Relaxed crystal structures

LiAlO2 (R-3m), relaxed in r2SCAN:
{"group": "R-3m", "cell": {"a": 2.787, "c": 43.062}, "sites": [["Al", "3a", 0, 0, 0], ["Al", "6c", 0, 0, 0.2215], ["Li", "6c", 0, 0, 0.0572], ["Li", "3b", 0, 0, 0.5], ["O", "6c", 0, 0, 0.3094], ["O", "6c", 0, 0, 0.4215], ["O", "6c", 0, 0, 0.1355]]}

LiAlO2 (P63mc), relaxed in r2SCAN:
{"group": "P6_3mc", "cell": {"a": 2.789, "c": 19.073}, "sites": [["Al", "2a", 0, 0, 0], ["Al", "2b", "1/3", "2/3", 0.2526], ["Li", "2a", 0, 0, 0.1297], ["Li", "2b", "1/3", "2/3", 0.8769], ["O", "2b", "1/3", "2/3", 0.0537], ["O", "2b", "1/3", "2/3", 0.6988], ["O", "2a", 0, 0, 0.3054], ["O", "2b", "1/3", "2/3", 0.4464]]}

LiAlO2 (P-3m1), relaxed in r2SCAN:
{"group": "P-3m1", "cell": {"a": 2.787, "c": 28.702}, "sites": [["Al", "1a", 0, 0, 0], ["Al", "2d", "1/3", "2/3", 0.1679], ["Al", "2d", "1/3", "2/3", 0.6643], ["Al", "1b", 0, 0, 0.5], ["Li", "2c", 0, 0, 0.0858], ["Li", "2d", "1/3", "2/3", 0.7501], ["Li", "2d", "1/3", "2/3", 0.4179], ["O", "2d", "1/3", "2/3", 0.036], ["O", "2d", "1/3", "2/3", 0.8676], ["O", "2c", 0, 0, 0.2033], ["O", "2d", "1/3", "2/3", 0.2996], ["O", "2c", 0, 0, 0.371], ["O", "2d", "1/3", "2/3", 0.5354]]}
